Relaxed structures: Fm-3m Pt(111) on R-3m Ti5Al2C3(0001)

9 cells of Pt(111) on 7 of Ti5Al2C3(0001), with [01-1] along [41-50]; the film is strained by −3.0% and −3.0% in the plane and +4.2% along its normal. The learned potential PET-MAD placed the film on the substrate, for up to three pairs of terminations. DFT then relaxed up to 6 Å on each side of the interface, with the rest of the substrate held and the rest of the film rigid, and the same atoms of each slab alone.

The interface (Al14C21Pt54Ti35), relaxed in r2SCAN+rVV10:
124
Lattice="-1.5305 7.9526 0 -6.1219 -5.3017 0 0 0 43.2" pbc="T T F"
Al -6.116 -1.769 7.605
Al -3.055 -1.769 7.605
Al -4.586 0.882 7.605
Al -1.525 0.882 7.605
Al -6.116 3.533 7.605
Al -3.055 3.533 7.605
Al -1.525 6.183 7.605
Ti -4.59 -2.651 9.835
Ti -6.121 0 9.835
Ti -3.06 0 9.835
Ti -7.651 2.65 9.835
Ti -4.59 2.65 9.835
Ti -1.53 2.65 9.835
Ti -3.06 5.301 9.835
C -6.121 -3.535 10.996
C -4.59 -0.884 10.996
C -1.529 -0.884 10.996
C -6.121 1.766 10.996
C -3.06 1.766 10.996
C -4.59 4.417 10.996
C -1.529 4.417 10.996
Ti -6.121 -1.768 12.139
Ti -3.06 -1.768 12.139
Ti -4.591 0.883 12.139
Ti -1.53 0.883 12.139
Ti -6.121 3.534 12.139
Ti -3.06 3.534 12.139
Ti -1.53 6.185 12.139
Al -4.591 -2.651 14.388
Al -6.122 0 14.388
Al -3.061 0 14.388
Al 0 0 14.388
Al -4.591 2.651 14.388
Al -1.53 2.651 14.388
Al -3.061 5.302 14.388
Ti -6.122 -1.767 16.671
Ti -3.061 -1.767 16.671
Ti -4.591 0.884 16.671
Ti -1.53 0.884 16.671
Ti -6.122 3.535 16.671
Ti -3.061 3.535 16.671
Ti -1.53 6.185 16.671
C -4.59 -0.89 17.749
C -6.12 1.765 17.749
C -6.121 -3.54 17.755
C -1.526 -0.888 17.753
C -3.058 1.761 17.75
C -4.59 4.416 17.753
C -1.53 4.411 17.753
Ti -4.591 -2.65 19.039
Ti -6.126 -0.006 19.039
Ti -3.056 -0.008 19.04
Ti -7.647 2.644 19.042
Ti -4.592 2.65 19.038
Ti -1.537 2.642 19.04
Ti -3.061 5.296 19.028
C -6.13 -1.774 20.337
C -3.061 -1.749 20.328
C -4.594 0.878 20.295
C -6.128 3.54 20.343
C -3.081 3.514 20.331
C -1.508 6.171 20.326
C -1.521 0.876 20.352
Ti -6.121 -3.53 21.424
Ti -4.613 -0.87 21.42
Ti -1.493 -0.931 21.424
Ti -3.078 1.716 21.427
Ti -6.08 1.766 21.424
Ti -1.577 4.399 21.42
Ti -4.58 4.45 21.422
Pt -3.061 5.221 23.544
Pt -4.071 -1.921 23.643
Pt -4.599 0.803 23.608
Pt -6.569 -0.961 23.669
Pt -2.097 -0.052 23.692
Pt -7.209 1.689 23.667
Pt -2.492 2.612 23.679
Pt -5.105 3.389 23.659
Pt -6.119 -3.637 23.884
Pt -2.553 -1.566 26.079
Pt -5.087 -0.679 26.117
Pt -3.075 1.102 26.119
Pt -5.622 1.958 26.114
Pt -3.572 3.744 26.076
Pt -1.532 5.503 26.082
Pt -4.576 -3.339 26.157
Pt -0.531 0.191 26.161
Pt -1.018 2.872 26.163
Pt -5.594 -2.139 28.507
Pt -3.553 -0.371 28.49
Pt -6.11 0.504 28.494
Pt -1.522 1.395 28.505
Pt -4.074 2.281 28.487
Pt -6.62 3.155 28.503
Pt -2.033 4.046 28.483
Pt -4.575 4.931 28.48
Pt -2.539 6.687 28.486
Pt -6.117 -3.675 30.842
Pt -4.076 -1.908 30.842
Pt -6.627 -1.024 30.842
Pt -2.036 -0.141 30.842
Pt -4.586 0.743 30.842
Pt -7.137 1.627 30.842
Pt -2.546 2.51 30.842
Pt -5.097 3.394 30.842
Pt -3.056 5.161 30.842
Pt -4.585 -3.381 33.193
Pt -2.544 -1.614 33.193
Pt -5.095 -0.73 33.193
Pt -0.504 0.153 33.193
Pt -3.054 1.037 33.193
Pt -5.605 1.92 33.193
Pt -1.014 2.804 33.193
Pt -3.565 3.688 33.193
Pt -1.524 5.455 33.193
Pt -5.608 -2.202 35.588
Pt -3.567 -0.435 35.588
Pt -6.118 0.448 35.588
Pt -1.526 1.332 35.588
Pt -4.077 2.216 35.588
Pt -6.628 3.099 35.588
Pt -2.037 3.983 35.588
Pt -4.587 4.866 35.588
Pt -2.547 6.634 35.588

The strained slab of Fm-3m Pt(111) alone (Pt54), relaxed in r2SCAN+rVV10:
54
Lattice="-1.5305 7.9526 0 -6.1219 -5.3017 0 0 0 25.6" pbc="T T F"
Pt -5.747 -2.603 6.858
Pt -3.706 -0.836 6.858
Pt -6.257 0.048 6.858
Pt -1.666 0.931 6.858
Pt -4.216 1.815 6.858
Pt -6.767 2.699 6.858
Pt -2.176 3.582 6.858
Pt -4.727 4.466 6.858
Pt -2.686 6.233 6.858
Pt -4.329 -2.646 9.251
Pt -2.289 -0.878 9.251
Pt -4.839 0.005 9.251
Pt -0.248 0.889 9.251
Pt -2.799 1.772 9.251
Pt -5.35 2.656 9.251
Pt -0.758 3.54 9.251
Pt -3.309 4.423 9.251
Pt -1.268 6.19 9.251
Pt -5.496 -1.898 11.616
Pt -3.455 -0.131 11.617
Pt -6.006 0.753 11.617
Pt -1.415 1.636 11.616
Pt -3.966 2.52 11.616
Pt -6.516 3.404 11.616
Pt -1.925 4.287 11.616
Pt -4.476 5.171 11.616
Pt -2.435 6.938 11.617
Pt -6.092 -3.621 13.974
Pt -4.051 -1.853 13.974
Pt -6.602 -0.97 13.974
Pt -2.011 -0.086 13.974
Pt -4.562 0.797 13.974
Pt -7.112 1.681 13.974
Pt -2.521 2.565 13.974
Pt -5.072 3.448 13.974
Pt -3.031 5.215 13.974
Pt -4.56 -3.327 16.325
Pt -2.519 -1.559 16.325
Pt -5.07 -0.676 16.325
Pt -0.479 0.208 16.325
Pt -3.03 1.091 16.325
Pt -5.58 1.975 16.325
Pt -0.989 2.859 16.325
Pt -3.54 3.742 16.325
Pt -1.499 5.509 16.325
Pt -5.583 -2.148 18.72
Pt -3.542 -0.381 18.72
Pt -6.093 0.503 18.72
Pt -1.502 1.387 18.72
Pt -4.052 2.27 18.72
Pt -6.603 3.154 18.72
Pt -2.012 4.037 18.72
Pt -4.562 4.921 18.72
Pt -2.522 6.688 18.72

The interface (Al14C21Pt54Ti35), relaxed in r2SCAN+rVV10:
124
Lattice="-1.5305 7.9526 0 -6.1219 -5.3017 0 0 0 40.96" pbc="T T F"
Ti -6.123 -3.533 6.587
Ti -4.593 -0.883 6.587
Ti -1.532 -0.883 6.587
Ti -6.123 1.768 6.587
Ti -3.062 1.768 6.587
Ti -4.593 4.419 6.587
Ti -1.532 4.419 6.587
C -4.591 -2.651 7.632
C -6.122 0 7.632
C -3.061 0 7.632
C 0 0 7.632
C -4.591 2.651 7.632
C -1.531 2.651 7.632
C -3.061 5.302 7.632
Ti -6.124 -1.766 8.95
Ti -3.063 -1.766 8.95
Ti -4.593 0.885 8.95
Ti -1.532 0.885 8.95
Ti -6.124 3.536 8.95
Ti -3.063 3.536 8.95
Ti -1.532 6.187 8.95
C -6.121 -3.534 10.23
C -4.59 -0.883 10.23
C -1.529 -0.883 10.23
C -6.121 1.767 10.23
C -3.06 1.767 10.23
C -4.59 4.418 10.23
C -1.529 4.418 10.23
Ti -4.591 -2.651 11.305
Ti -6.122 0 11.305
Ti -3.061 0 11.305
Ti 0 0 11.305
Ti -4.591 2.651 11.305
Ti -1.53 2.651 11.305
Ti -3.061 5.302 11.305
Al -6.122 -1.767 13.589
Al -3.061 -1.767 13.589
Al -4.591 0.884 13.589
Al -1.53 0.884 13.589
Al -6.122 3.535 13.589
Al -3.061 3.535 13.589
Al -1.53 6.185 13.589
Ti -4.607 -2.656 15.857
Ti -6.135 -0.003 15.856
Ti -3.066 -0.003 15.865
Ti -0.018 -0.013 15.863
Ti -4.606 2.647 15.866
Ti -1.546 2.647 15.855
Ti -3.081 5.306 15.863
C -6.138 -3.539 16.994
C -4.609 -0.89 16.996
C -1.546 -0.889 17.028
C -6.138 1.749 17.009
C -3.065 1.766 17.01
C -4.617 4.42 17.008
C -1.545 4.411 16.992
Ti -6.136 -1.772 18.136
Ti -4.584 0.87 18.143
Ti -6.151 3.513 18.139
Ti -3.076 3.548 18.137
Ti -1.538 6.15 18.149
Ti -3.099 -1.764 18.151
Ti -1.519 0.891 18.152
Al -4.605 2.672 20.321
Al -4.858 -2.942 20.422
Al -5.798 -0.07 20.433
Al -1.669 2.953 20.436
Al -3.292 5.332 20.445
Al -2.923 0.185 20.47
Al -7.564 2.386 20.475
Pt -6.142 -1.804 22.308
Pt -1.562 -0.92 22.369
Pt -3.542 -2.696 22.457
Pt -6.689 0.885 22.509
Pt -2.082 1.691 22.512
Pt -5.615 -4.414 22.599
Pt -4.154 -0.039 22.567
Pt -2.552 4.339 22.554
Pt -4.616 2.608 22.709
Pt -4.633 -1.533 24.914
Pt -2.586 0.238 24.95
Pt -0.546 2.028 24.947
Pt -1.045 4.661 24.927
Pt -3.6 5.555 24.941
Pt -5.145 1.117 25.017
Pt -3.082 2.899 25.017
Pt -5.646 3.799 25.023
Pt -1.572 7.317 24.953
Pt -5.133 -2.985 27.34
Pt -3.09 -1.226 27.324
Pt -5.642 -0.347 27.334
Pt -1.053 0.544 27.327
Pt -1.555 3.199 27.338
Pt -2.069 5.849 27.327
Pt -3.599 1.422 27.352
Pt -6.156 2.309 27.352
Pt -4.106 4.083 27.355
Pt -5.658 -4.529 29.692
Pt -3.618 -2.762 29.692
Pt -6.169 -1.879 29.692
Pt -1.577 -0.995 29.692
Pt -4.128 -0.111 29.692
Pt -6.679 0.772 29.692
Pt -2.087 1.656 29.692
Pt -4.638 2.539 29.692
Pt -2.598 4.307 29.692
Pt -4.637 -1.585 32.043
Pt -2.596 0.183 32.043
Pt -5.147 1.066 32.043
Pt -0.555 1.95 32.043
Pt -3.106 2.833 32.043
Pt -5.657 3.717 32.043
Pt -1.066 4.601 32.043
Pt -3.616 5.484 32.043
Pt -1.576 7.252 32.043
Pt -5.149 -3.057 34.438
Pt -3.109 -1.29 34.438
Pt -5.659 -0.406 34.438
Pt -1.068 0.478 34.438
Pt -3.619 1.361 34.438
Pt -6.17 2.245 34.438
Pt -1.578 3.129 34.438
Pt -4.129 4.012 34.438
Pt -2.088 5.779 34.438

The interface (Al14C21Pt54Ti35), relaxed in r2SCAN+rVV10:
124
Lattice="-1.5305 7.9526 0 -6.1219 -5.3017 0 0 0 40.96" pbc="T T F"
Ti -4.593 -2.655 6.584
Ti -6.124 -0.004 6.584
Ti -3.063 -0.004 6.584
Ti -4.593 2.647 6.584
Ti -1.532 2.647 6.584
Ti -3.063 5.298 6.584
Ti -1.532 7.949 6.584
C -6.123 -3.537 7.733
C -4.592 -0.886 7.733
C -1.531 -0.886 7.733
C -6.123 1.765 7.733
C -3.062 1.765 7.733
C -4.592 4.416 7.733
C -1.531 4.416 7.733
Ti -6.122 -1.769 8.877
Ti -3.061 -1.769 8.877
Ti -4.592 0.882 8.877
Ti -1.531 0.882 8.877
Ti -6.122 3.533 8.877
Ti -3.061 3.533 8.877
Ti -1.531 6.184 8.877
Al -4.591 -2.651 11.135
Al -6.122 0 11.135
Al -3.061 0 11.135
Al 0 0 11.135
Al -4.591 2.651 11.135
Al -1.53 2.651 11.135
Al -3.061 5.302 11.135
Ti -6.122 -1.767 13.419
Ti -3.061 -1.767 13.419
Ti -4.591 0.884 13.419
Ti -1.53 0.884 13.419
Ti -6.122 3.535 13.419
Ti -3.061 3.535 13.419
Ti -1.53 6.185 13.419
C -6.122 -3.534 14.498
C -4.591 -0.884 14.498
C -1.53 -0.884 14.498
C -6.122 1.767 14.498
C -3.061 1.767 14.498
C -4.591 4.418 14.498
C -1.53 4.418 14.498
Ti -4.591 -2.649 15.785
Ti -6.132 -0.001 15.783
Ti -3.056 -0.008 15.783
Ti -4.589 2.658 15.782
Ti -1.535 2.653 15.785
Ti -3.061 5.301 15.802
Ti -1.532 7.948 15.786
C -6.137 -1.765 17.066
C -3.055 -1.764 17.097
C -4.592 0.882 17.051
C -1.527 0.87 17.066
C -6.113 3.545 17.067
C -3.069 3.538 17.098
C -1.532 6.177 17.098
Ti -6.124 -3.539 18.131
Ti -4.62 -0.875 18.125
Ti -3.063 1.732 18.123
Ti -6.097 1.777 18.126
Ti -1.52 -0.879 18.179
Ti -4.607 4.422 18.177
Ti -1.53 4.398 18.179
Al -5.153 -2.29 20.445
Al -3.259 -0.248 20.433
Al -6.211 0.283 20.433
Al -1.574 1.988 20.439
Al -4.292 2.591 20.44
Al -7.056 2.931 20.444
Al -3.049 5.305 20.537
Pt -5.048 -0.618 22.436
Pt -3.049 1.217 22.431
Pt -5.643 2.044 22.44
Pt -2.526 -1.474 22.51
Pt -3.559 3.831 22.51
Pt -1.515 5.581 22.501
Pt -4.564 -3.289 22.582
Pt -0.545 0.31 22.582
Pt -0.968 2.967 22.575
Pt -3.548 -0.275 24.926
Pt -6.094 0.599 24.924
Pt -4.064 2.363 24.926
Pt -5.579 -2.041 24.975
Pt -1.519 1.49 24.977
Pt -6.611 3.239 24.981
Pt -2.021 4.137 24.969
Pt -4.565 5.021 24.973
Pt -2.529 6.782 24.973
Pt -6.086 -3.529 27.338
Pt -4.041 -1.755 27.331
Pt -6.593 -0.877 27.325
Pt -2.005 0.006 27.329
Pt -4.555 0.891 27.316
Pt -7.103 1.768 27.333
Pt -2.519 2.656 27.331
Pt -5.065 3.54 27.323
Pt -3.024 5.307 27.335
Pt -4.562 -3.311 29.682
Pt -2.522 -1.544 29.682
Pt -5.073 -0.66 29.682
Pt -0.481 0.223 29.682
Pt -3.032 1.107 29.682
Pt -5.583 1.99 29.682
Pt -0.991 2.874 29.682
Pt -3.542 3.758 29.682
Pt -1.501 5.525 29.682
Pt -5.581 -2.134 32.033
Pt -3.541 -0.366 32.033
Pt -6.091 0.517 32.033
Pt -1.5 1.401 32.033
Pt -4.051 2.284 32.033
Pt -6.602 3.168 32.033
Pt -2.01 4.052 32.033
Pt -4.561 4.935 32.033
Pt -2.52 6.702 32.033
Pt -6.094 -3.606 34.428
Pt -4.053 -1.839 34.428
Pt -6.604 -0.955 34.428
Pt -2.013 -0.071 34.428
Pt -4.563 0.812 34.428
Pt -7.114 1.696 34.428
Pt -2.523 2.579 34.428
Pt -5.073 3.463 34.428
Pt -3.033 5.23 34.428
